Relaxed surfaces of MnZn5Ni24O30 (C2/m)

Miller indices refer to the conventional cell with roughly a = 13.0 Å, b = 8.9 Å, c = 9.9 Å, beta = 102.0°. A slab's termination, or an adsorbate's site, needn't be the most stable one. Unless it was free, the lattice is the bulk crystal's, which may come from another functional.

A (100) slab (2 Mn, 48 Ni, 60 O and 10 Zn atoms), relaxed in r2SCAN+U with the first 42 atoms held:
120
Lattice="8.9298 0 0 0 9.854 0 0 0 26.9789" pbc="T T F"
Ni 0 2.703 11.562
Ni 2.98 2.699 11.565
Ni 5.95 2.699 11.565
Ni 1.492 7.612 11.564
Ni 4.465 7.618 11.566
Ni 7.438 7.612 11.564
O 1.514 1.388 12.183
O 4.465 1.366 12.2
O 7.416 1.388 12.183
O 0 6.291 12.196
O 2.979 6.286 12.191
O 5.951 6.286 12.191
Mn 0 0 12.841
Zn 2.987 0 12.841
Zn 5.943 0 12.841
Zn 1.491 4.927 12.841
Zn 4.465 4.927 12.841
Zn 7.439 4.927 12.841
O 0 3.563 13.485
O 2.979 3.568 13.49
O 5.951 3.568 13.49
O 1.514 8.466 13.498
O 4.465 8.488 13.481
O 7.416 8.466 13.498
Ni 1.492 2.242 14.118
Ni 4.465 2.236 14.115
Ni 7.438 2.242 14.118
Ni 0 7.151 14.119
Ni 2.98 7.155 14.116
Ni 5.95 7.155 14.116
O 0 0.917 14.792
O 2.972 0.899 14.753
O 5.957 0.899 14.753
O 1.487 5.821 14.757
O 4.465 5.819 14.761
O 7.443 5.821 14.757
Ni 0 4.473 15.379
Ni 2.977 4.475 15.38
Ni 5.953 4.475 15.38
Ni 1.493 9.399 15.385
Ni 4.465 9.395 15.373
Ni 7.437 9.399 15.385
O 1.379 1.98 7.282
O 4.529 2.009 7.288
O 0.008 6.886 7.263
Ni 2.956 0.947 7.754
Ni 0.096 0.774 7.864
Ni 5.84 0.823 7.852
Ni 1.359 5.724 7.866
Ni 7.564 5.767 7.863
Ni 4.48 5.475 7.981
O 2.901 4.563 8.408
O 6.064 4.552 8.418
O 7.402 9.503 8.402
O 8.89 4.434 8.547
O 4.476 9.342 8.498
O 1.534 9.371 8.508
Ni 4.453 3.027 8.945
Ni 1.466 3.065 8.91
Ni 0.01 8.046 8.897
Ni 7.45 3.163 9.102
Ni 2.976 8.133 9.073
Ni 5.978 8.144 9.061
O 4.479 6.732 9.494
O 2.981 1.777 9.713
O 5.998 1.819 9.675
O 8.875 1.793 9.69
O 1.538 6.717 9.663
O 7.39 6.749 9.655
Ni 1.493 0.443 10.303
Ni 7.444 0.443 10.294
Ni 4.454 0.454 10.31
Ni 0.012 5.376 10.336
Ni 2.953 5.353 10.307
Ni 5.966 5.382 10.313
O 1.485 4.031 10.939
O 4.472 4.045 10.882
O 5.942 8.934 10.942
O 8.925 8.917 10.882
O 7.434 4.039 10.95
O 2.995 8.925 10.958
O 1.488 3.129 16.038
O 4.457 3.144 15.977
O 0.007 8.055 15.981
O 5.947 8.07 16.005
O 7.45 3.147 16.056
O 2.97 8.06 16.059
Ni 2.987 1.787 16.617
Ni 5.951 1.812 16.617
Ni 1.481 6.716 16.643
Ni 4.476 6.746 16.648
Ni 7.424 6.743 16.626
Ni 8.928 1.797 16.667
O 4.458 0.443 17.206
O 7.469 0.461 17.243
O 5.932 5.374 17.231
O 1.472 0.396 17.27
O 0.048 5.302 17.282
O 2.959 5.351 17.257
Ni 4.458 4.077 17.83
Ni 0 8.944 17.816
Ni 1.519 4.035 17.914
Ni 7.411 4.144 18.036
Ni 2.997 9.023 18.027
Ni 5.949 9.063 18.004
O 7.461 7.77 18.401
O 3.062 2.766 18.459
O 5.831 2.771 18.463
O 4.504 7.511 18.578
O 1.395 7.565 18.553
O 0.042 2.497 18.689
Zn 1.604 1.457 19.135
Zn 7.343 1.526 19.116
Zn 2.931 6.4 19.108
Mn 4.474 1.481 19.182
Zn 8.833 6.414 19.15
Zn 6.046 6.469 19.155
O 3.039 0.353 19.667
O 5.92 0.397 19.666
O 7.413 5.281 19.697

A (100) slab (2 Mn, 48 Ni, 60 O and 10 Zn atoms), relaxed in r2SCAN+U:
120
Lattice="8.9298 0 0 0 9.854 0 0 0 26.964" pbc="T T F"
O 7.441 6.434 7.237
O 8.828 1.54 7.268
O 3.052 1.566 7.261
Ni 1.481 0.51 7.723
Ni 4.361 0.393 7.85
Ni 7.541 0.341 7.851
Ni 6.067 5.328 7.858
Ni 8.8 5.293 7.857
Ni 2.99 5.071 7.993
O 1.414 4.127 8.376
O 4.567 4.114 8.396
O 0.049 8.887 8.429
O 5.922 9.061 8.385
O 7.401 4.002 8.545
O 2.989 8.913 8.488
Ni 2.978 2.608 8.912
Ni 8.908 2.639 8.89
Ni 7.447 7.594 8.857
Ni 5.957 2.739 9.115
Ni 1.493 7.692 9.074
Ni 4.486 7.711 9.068
O 2.996 6.326 9.478
O 5.904 6.337 9.639
O 1.517 1.395 9.689
O 4.508 1.41 9.669
O 7.373 1.397 9.672
O 0.046 6.301 9.652
Zn 2.97 0.025 10.306
Zn 1.45 4.885 10.327
Zn 4.482 4.933 10.342
Zn 5.964 9.841 10.306
Mn 0.003 9.853 10.302
Zn 7.463 4.929 10.356
O 2.983 3.6 10.923
O 5.942 3.564 10.999
O 8.929 3.554 10.984
O 1.522 8.439 10.997
O 4.455 8.477 10.97
O 7.42 8.469 10.976
Ni 1.492 2.249 11.567
Ni 4.456 2.24 11.586
Ni 7.445 2.236 11.594
Ni 2.981 7.161 11.596
Ni 5.96 7.171 11.574
Ni 8.925 7.161 11.575
O 2.974 0.898 12.217
O 5.949 0.9 12.229
O 1.498 5.825 12.213
O 4.46 5.826 12.221
O 7.439 5.817 12.217
O 0.007 0.91 12.261
Ni 2.976 4.473 12.846
Ni 4.465 9.401 12.849
Ni 0.002 4.465 12.854
Ni 5.951 4.471 12.866
Ni 1.493 9.399 12.861
Ni 7.438 9.4 12.851
O 1.494 3.14 13.481
O 4.458 3.14 13.484
O 7.441 3.141 13.487
O 0.007 8.055 13.48
O 2.971 8.055 13.483
O 5.954 8.054 13.477
Ni 0 1.794 14.115
Ni 2.972 1.796 14.103
Ni 5.957 1.796 14.113
Ni 1.489 6.722 14.118
Ni 4.463 6.73 14.11
Ni 7.445 6.724 14.097
O 1.491 0.443 14.747
O 4.458 0.431 14.703
O 7.447 0.441 14.735
O 0.005 5.369 14.742
O 5.956 5.378 14.746
O 2.968 5.37 14.751
Ni 1.485 4.035 15.368
Ni 4.47 4.034 15.388
Ni 7.435 4.024 15.39
Ni 2.973 8.946 15.397
Ni 0.009 8.956 15.378
Ni 5.95 8.959 15.37
O 0.01 2.718 15.994
O 5.975 2.726 15.988
O 2.943 2.756 15.967
O 1.482 7.595 16.041
O 4.467 7.641 15.979
O 7.453 7.632 15.965
Zn 3.015 6.31 16.636
Zn 5.932 6.266 16.608
Zn 8.913 6.262 16.622
Zn 1.495 1.317 16.658
Mn 4.463 1.343 16.662
Zn 7.431 1.354 16.658
O 4.419 4.895 17.312
O 7.491 4.859 17.325
O 2.948 9.8 17.275
O 6.022 9.798 17.292
O 8.887 9.785 17.295
O 1.469 4.869 17.484
Ni 7.439 8.456 17.849
Ni 2.973 3.503 17.89
Ni 8.909 3.484 17.895
Ni 5.948 3.601 18.107
Ni 1.487 8.588 18.052
Ni 4.487 8.557 18.074
O 5.995 7.194 18.419
O 1.476 2.283 18.475
O 4.417 2.308 18.535
O 7.473 2.135 18.579
O 3.051 7.069 18.588
O 8.828 7.081 18.568
Ni 1.475 6.123 18.97
Ni 0.104 0.949 19.114
Ni 5.854 1.001 19.113
Ni 4.595 5.902 19.107
Ni 7.328 5.868 19.106
Ni 2.984 0.832 19.241
O 5.954 4.762 19.727
O 1.413 9.63 19.703
O 4.567 9.656 19.696

A (100) slab (2 Mn, 48 Ni, 60 O and 10 Zn atoms, net moment 6 μB), relaxed in r2SCAN+U with the first 48 atoms held:
120
Lattice="8.9298 0 0 0 9.854 0 0 0 26.3215" pbc="T T F"
O 1.487 4.033 10.925
O 4.465 4.035 10.921
O 7.443 4.033 10.925
O 0 8.937 10.889
O 2.972 8.955 10.928
O 5.957 8.955 10.928
Ni 0 2.703 11.562
Ni 2.98 2.699 11.565
Ni 5.95 2.699 11.565
Ni 1.492 7.612 11.564
Ni 4.465 7.618 11.566
Ni 7.438 7.612 11.564
O 1.514 1.388 12.183
O 4.465 1.366 12.2
O 7.416 1.388 12.183
O 0 6.291 12.196
O 2.979 6.286 12.191
O 5.951 6.286 12.191
Mn 0 0 12.841
Zn 2.987 0 12.841
Zn 5.943 0 12.841
Zn 1.491 4.927 12.841
Zn 4.465 4.927 12.841
Zn 7.439 4.927 12.841
O 0 3.563 13.485
O 2.979 3.568 13.49
O 5.951 3.568 13.49
O 1.514 8.466 13.498
O 4.465 8.488 13.481
O 7.416 8.466 13.498
Ni 1.492 2.242 14.118
Ni 4.465 2.236 14.115
Ni 7.438 2.242 14.118
Ni 0 7.151 14.119
Ni 2.98 7.155 14.116
Ni 5.95 7.155 14.116
O 0 0.917 14.792
O 2.972 0.899 14.753
O 5.957 0.899 14.753
O 1.487 5.821 14.757
O 4.465 5.819 14.761
O 7.443 5.821 14.757
Ni 0 4.473 15.379
Ni 2.977 4.475 15.38
Ni 5.953 4.475 15.38
Ni 1.493 9.399 15.385
Ni 4.465 9.395 15.373
Ni 7.437 9.399 15.385
O 1.489 1.906 7.354
O 4.465 1.906 7.352
O 7.441 1.906 7.354
O 0 6.831 7.353
O 2.978 6.831 7.352
O 5.952 6.831 7.352
Ni 0 0.816 7.861
Ni 2.978 0.817 7.861
Ni 5.952 0.817 7.861
Ni 1.488 5.742 7.86
Ni 4.465 5.743 7.861
Ni 7.441 5.742 7.86
O 0 4.561 8.465
O 2.977 4.561 8.463
O 5.953 4.561 8.463
O 1.492 9.49 8.463
O 4.465 9.49 8.468
O 7.438 9.49 8.463
Ni 1.489 3.07 8.929
Ni 4.465 3.07 8.928
Ni 7.441 3.07 8.929
Ni 0 7.994 8.932
Ni 2.976 7.995 8.927
Ni 5.953 7.995 8.927
O 0 1.802 9.718
O 2.979 1.802 9.715
O 5.951 1.802 9.715
O 1.491 6.726 9.715
O 4.465 6.732 9.715
O 7.439 6.726 9.715
Ni 1.493 0.446 10.313
Ni 4.465 0.444 10.321
Ni 7.436 0.446 10.313
Ni 0 5.371 10.318
Ni 2.978 5.37 10.317
Ni 5.952 5.37 10.317
O 1.5 3.147 16.024
O 7.43 3.147 16.024
O 0 8.077 16.029
O 2.984 8.071 16.025
O 5.946 8.071 16.025
O 4.465 3.128 16.055
Ni 0 1.815 16.617
Ni 2.963 1.793 16.637
Ni 5.967 1.793 16.637
Ni 1.487 6.724 16.626
Ni 4.465 6.72 16.633
Ni 7.443 6.724 16.626
O 1.499 0.421 17.297
O 4.465 0.41 17.344
O 7.431 0.421 17.297
O 2.987 5.341 17.297
O 5.943 5.341 17.297
O 0 5.37 17.275
Ni 4.465 4.038 17.924
Ni 1.496 4.053 17.909
Ni 7.434 4.053 17.909
Ni 2.966 8.938 17.895
Ni 5.964 8.938 17.895
Ni 0 8.966 17.925
O 0 2.792 18.423
O 2.942 2.672 18.53
O 5.988 2.672 18.53
O 1.492 7.627 18.481
O 4.465 7.641 18.495
O 7.438 7.627 18.481
Zn 0 6.383 19.146
Zn 1.339 1.452 19.161
Mn 4.465 1.481 19.161
Zn 7.591 1.452 19.161
Zn 2.979 6.378 19.16
Zn 5.951 6.378 19.16

A (100) slab (2 Mn, 48 Ni, 60 O and 10 Zn atoms, net moment 7.1 μB), relaxed in r2SCAN+U with the first 48 atoms held:
120
Lattice="8.9298 0 0 0 9.854 0 0 0 26.3215" pbc="T T F"
O 1.487 4.033 10.925
O 4.465 4.035 10.921
O 7.443 4.033 10.925
O 0 8.937 10.889
O 2.972 8.955 10.928
O 5.957 8.955 10.928
Ni 0 2.703 11.562
Ni 2.98 2.699 11.565
Ni 5.95 2.699 11.565
Ni 1.492 7.612 11.564
Ni 4.465 7.618 11.566
Ni 7.438 7.612 11.564
O 1.514 1.388 12.183
O 4.465 1.366 12.2
O 7.416 1.388 12.183
O 0 6.291 12.196
O 2.979 6.286 12.191
O 5.951 6.286 12.191
Mn 0 0 12.841
Zn 2.987 0 12.841
Zn 5.943 0 12.841
Zn 1.491 4.927 12.841
Zn 4.465 4.927 12.841
Zn 7.439 4.927 12.841
O 0 3.563 13.485
O 2.979 3.568 13.49
O 5.951 3.568 13.49
O 1.514 8.466 13.498
O 4.465 8.488 13.481
O 7.416 8.466 13.498
Ni 1.492 2.242 14.118
Ni 4.465 2.236 14.115
Ni 7.438 2.242 14.118
Ni 0 7.151 14.119
Ni 2.98 7.155 14.116
Ni 5.95 7.155 14.116
O 0 0.917 14.792
O 2.972 0.899 14.753
O 5.957 0.899 14.753
O 1.487 5.821 14.757
O 4.465 5.819 14.761
O 7.443 5.821 14.757
Ni 0 4.473 15.379
Ni 2.977 4.475 15.38
Ni 5.953 4.475 15.38
Ni 1.493 9.399 15.385
Ni 4.465 9.395 15.373
Ni 7.437 9.399 15.385
O 1.491 1.906 7.352
O 4.465 1.905 7.35
O 7.439 1.906 7.352
O 0 6.83 7.352
O 2.976 6.831 7.35
O 5.954 6.831 7.35
Ni 0 0.816 7.861
Ni 2.978 0.817 7.861
Ni 5.951 0.817 7.861
Ni 1.488 5.742 7.861
Ni 4.465 5.743 7.861
Ni 7.442 5.742 7.861
O 0 4.562 8.466
O 2.976 4.562 8.464
O 5.954 4.562 8.464
O 1.494 9.491 8.464
O 4.465 9.491 8.469
O 7.436 9.491 8.464
Ni 1.49 3.07 8.93
Ni 4.465 3.071 8.929
Ni 7.44 3.07 8.93
Ni 0 7.995 8.933
Ni 2.976 7.996 8.928
Ni 5.954 7.996 8.928
O 0 1.802 9.716
O 2.979 1.803 9.714
O 5.951 1.803 9.714
O 1.491 6.726 9.714
O 4.465 6.732 9.713
O 7.439 6.726 9.714
Ni 1.494 0.446 10.314
Ni 4.465 0.445 10.323
Ni 7.436 0.446 10.314
Ni 0 5.371 10.32
Ni 2.978 5.37 10.319
Ni 5.952 5.37 10.319
O 1.497 3.142 16.019
O 7.433 3.142 16.019
O 2.975 8.072 16.014
O 5.955 8.072 16.014
O 4.465 3.135 16.059
O 0 8.068 16.057
Ni 0 1.81 16.618
Ni 2.967 1.801 16.638
Ni 5.963 1.801 16.638
Ni 1.498 6.718 16.64
Ni 4.465 6.738 16.609
Ni 7.432 6.718 16.64
O 1.487 0.407 17.298
O 4.465 0.444 17.314
O 7.443 0.407 17.298
O 2.974 5.342 17.287
O 5.956 5.342 17.287
O 0 5.357 17.273
Ni 1.492 4.041 17.895
Ni 7.438 4.041 17.895
Ni 2.957 8.957 17.886
Ni 5.973 8.957 17.886
Ni 4.465 4.073 17.959
Ni 0 8.952 17.954
O 0 2.793 18.426
O 4.465 7.749 18.411
O 2.927 2.674 18.536
O 6.002 2.674 18.536
O 1.543 7.566 18.536
O 7.387 7.566 18.536
Zn 0 6.398 19.1
Zn 1.333 1.437 19.161
Zn 7.597 1.437 19.161
Mn 4.465 1.489 19.152
Zn 3.156 6.354 19.161
Zn 5.773 6.354 19.161
